Relaxed surfaces of CoSbTe (P213)

Miller indices refer to the conventional cell with roughly a = 6.2 Å. A slab's termination, or an adsorbate's site, needn't be the most stable one. Unless it was free, the lattice is the bulk crystal's, which may come from another functional.

A (100) slab (8 Co, 8 Sb and 8 Te atoms), relaxed in r2SCAN:
24
Lattice="6.2493 0 0 0 6.2493 0 0 0 25.2887" pbc="T T F"
Te 2.534 3.826 7.181
Sb 5.722 2.549 7.266
Co 4.687 4.658 8.145
Co 1.579 1.64 8.176
Te 3.915 0.762 8.65
Sb 0.781 5.514 8.718
Te 0.659 2.386 10.313
Sb 3.764 3.862 10.297
Co 4.623 1.565 11.069
Co 1.491 4.691 11.079
Sb 2.315 0.744 11.884
Te 5.426 5.501 11.881
Sb 5.44 2.381 13.404
Te 2.301 3.872 13.407
Co 1.498 1.56 14.219
Co 4.616 4.683 14.209
Te 3.784 0.739 14.976
Sb 0.64 5.511 14.992
Te 0.79 2.363 16.638
Sb 3.905 3.86 16.57
Co 4.704 1.484 17.113
Co 1.562 4.716 17.144
Sb 2.598 0.575 18.022
Te 5.659 5.548 18.108

A (100) slab (8 Co, 8 Sb and 8 Te atoms), relaxed in r2SCAN:
24
Lattice="6.2493 0 0 0 6.2493 0 0 0 26.7761" pbc="T T F"
Te 4.506 0.269 7.896
Sb 1.312 5.797 8.043
Co 2.542 1.526 8.881
Te 0.45 2.703 9.118
Sb 3.586 3.796 9.439
Co 4.683 1.475 10.244
Co 1.478 4.766 10.351
Sb 2.369 0.719 11.148
Te 5.449 5.471 11.1
Sb 5.535 2.357 12.496
Te 2.366 3.882 12.587
Co 1.554 1.572 13.387
Co 4.695 4.697 13.389
Te 3.884 0.758 14.19
Sb 0.714 5.482 14.28
Sb 3.88 3.843 15.628
Te 0.801 2.346 15.676
Co 4.771 1.641 16.425
Co 1.566 4.6 16.532
Sb 2.663 0.671 17.337
Te 5.799 5.828 17.658
Co 3.708 4.65 17.895
Sb 4.937 2.673 18.733
Te 1.743 3.393 18.88

A (211) slab (32 Co, 32 Sb and 32 Te atoms), relaxed in r2SCAN with the first 40 atoms held:
96
Lattice="10.824 0 0 0 17.6756 0 0 0 24.488" pbc="T T F"
Sb 8.59 5.575 10.36
Sb 8.59 14.413 10.36
Sb 4.982 4.419 10.909
Sb 4.982 13.257 10.909
Te 7.65 0 11.016
Te 2.306 2.209 10.968
Co 6.316 2.209 10.968
Sb 10.31 2.209 10.968
Co 6.313 6.63 10.967
Te 7.65 8.838 11.016
Te 2.306 11.047 10.968
Co 6.316 11.047 10.968
Sb 10.31 11.047 10.968
Co 6.313 15.468 10.967
Sb 1.374 5.472 11.635
Te 4.042 7.692 11.582
Sb 1.374 14.31 11.635
Te 4.042 16.529 11.582
Co 9.921 -0.002 12.243
Co 9.921 4.419 12.246
Co 9.921 8.836 12.243
Co 9.921 13.257 12.246
Sb 4.982 1.156 12.911
Te 7.65 3.356 12.857
Sb 4.982 9.994 12.911
Te 7.65 12.193 12.857
Sb 1.374 0 13.46
Co 2.705 2.211 13.518
Co 2.708 6.628 13.519
Sb 6.702 6.628 13.519
Te 9.522 6.628 13.519
Sb 1.374 8.838 13.46
Co 2.705 11.049 13.518
Co 2.708 15.466 13.519
Sb 6.702 15.466 13.519
Te 9.522 15.466 13.519
Te 4.042 4.419 13.567
Te 4.042 13.257 13.567
Te 0.434 3.273 14.133
Te 0.434 12.11 14.133
Te 3.236 3.394 7.312
Co 6.494 0.061 7.548
Te 3.519 11.98 7.661
Sb 1.333 1.11 7.766
Sb 1.357 9.95 7.757
Sb 8.827 0 8.337
Te 0.299 4.465 8.26
Te 5.925 6.137 8.334
Sb 8.939 8.846 8.343
Te 0.379 13.348 8.308
Te 6.051 15.526 8.304
Co 10.011 2.223 8.509
Co 10.054 11.094 8.556
Co 5.269 3.55 8.664
Co 10.016 6.641 8.691
Co 9.995 15.487 8.663
Sb 3.203 6.64 8.77
Sb 3.232 15.454 8.802
Te 7.701 3.181 9.011
Te 7.732 12.061 8.973
Sb 4.907 1.124 9.056
Sb 4.938 9.939 9.094
Co 2.673 4.402 9.622
Co 2.641 0.024 9.67
Co 2.664 8.858 9.695
Co 2.684 13.265 9.701
Te 0.443 7.816 10.364
Te 0.442 16.646 10.374
Sb 8.55 1.002 14.089
Sb 8.574 9.837 14.178
Co 6.294 4.413 14.763
Co 6.278 8.835 14.78
Co 6.316 13.243 14.765
Co 6.346 17.65 14.769
Sb 1.315 14.57 15.438
Te 4.104 16.631 15.427
Sb 1.192 5.774 15.458
Te 3.936 7.855 15.454
Co 1.656 9.815 15.673
Co 9.793 2.225 15.798
Co 10.045 10.941 15.83
Co 3.8 14.184 15.823
Sb 3.045 1.732 15.917
Sb 8.542 4.404 15.982
Co 9.679 6.602 15.958
Co 9.81 15.444 15.952
Te 5.909 2.173 16.128
Te 5.972 10.955 16.134
Sb 3.24 11.656 16.051
Sb 8.66 13.154 16.115
Te 0.127 0.056 16.261
Te 7.627 16.561 16.744
Sb 5.405 5.638 16.752
Te 7.436 7.662 16.832
Te 10.668 8.781 16.84
Sb 6.006 14.164 17.103

A (210) slab (16 Co, 16 Sb and 16 Te atoms), relaxed in r2SCAN:
48
Lattice="6.2493 0 0 0 13.9738 0 0 0 24.7927" pbc="T T F"
Sb 1.3 5.842 7.215
Sb 2.574 9.442 7.298
Te 2.504 1.216 7.709
Co 1.447 3.493 7.805
Co 4.717 10.551 7.782
Te 0.699 11.578 7.788
Te 5.369 3.205 8.426
Te 3.865 6.473 8.461
Co 1.549 7.685 8.922
Co 4.643 0.791 9.038
Sb 5.505 8.771 9.25
Sb 3.78 12.345 9.221
Sb 0.762 0.395 9.904
Sb 2.312 3.773 10.049
Co 4.616 4.863 10.288
Co 1.528 11.901 10.282
Te 2.32 9.458 10.609
Te 0.685 5.988 10.69
Te 5.465 11.537 11.341
Te 3.861 1.016 11.379
Co 1.549 2.081 11.724
Co 4.633 9.072 11.665
Sb 3.811 6.642 11.981
Sb 5.491 3.186 12.063
Sb 2.366 12.185 12.73
Sb 0.686 8.729 12.812
Co 1.508 6.299 13.127
Co 4.673 13.29 13.069
Te 0.736 0.381 13.414
Te 2.34 3.834 13.451
Te 3.81 9.383 14.102
Te 5.445 5.914 14.183
Co 4.652 3.47 14.51
Co 1.491 10.508 14.505
Sb 5.436 11.598 14.744
Sb 3.886 1.003 14.888
Sb 2.381 6.6 15.543
Sb 0.655 3.027 15.571
Co 1.519 0.606 15.755
Co 4.673 7.686 15.87
Te 0.741 8.898 16.332
Te 2.244 12.166 16.366
Te 3.824 3.793 17.005
Co 1.593 4.82 17.011
Co 4.571 11.878 16.988
Te 5.629 0.181 17.083
Sb 5.699 5.929 17.494
Sb 4.425 9.53 17.578

A (110) slab (12 Co, 12 Sb and 12 Te atoms), relaxed in r2SCAN:
36
Lattice="6.2493 0 0 0 8.8378 0 0 0 27.4537" pbc="T T F"
Te 4.824 8.813 7.087
Te 0.694 3.37 8.033
Sb 2.533 1.183 8.393
Co 4.796 2.215 8.395
Co 4.757 6.754 8.466
Sb 3.886 4.476 9.201
Sb 0.82 6.654 9.241
Co 1.573 4.441 10.327
Co 1.62 8.798 10.428
Sb 5.589 1.151 10.463
Te 3.921 7.7 10.525
Te 2.41 2.219 11.469
Te 5.505 4.443 11.527
Co 4.714 2.221 12.624
Sb 2.393 5.462 12.579
Te 0.771 7.752 12.621
Co 4.7 6.628 12.667
Sb 3.883 0.012 13.703
Sb 0.759 2.198 13.751
Te 3.895 3.295 14.833
Co 1.575 4.419 14.787
Co 1.59 8.826 14.83
Sb 5.517 5.586 14.874
Te 2.38 6.604 15.927
Te 5.534 8.828 15.984
Te 0.797 3.347 16.929
Sb 2.465 1.058 16.991
Co 4.744 2.249 17.026
Co 4.698 6.607 17.126
Sb 3.944 4.393 18.212
Sb 0.761 6.571 18.253
Co 1.632 4.293 18.988
Sb 5.658 1.026 19.061
Co 1.672 8.833 19.059
Te 3.819 7.678 19.421
Te 1.7 2.234 20.367
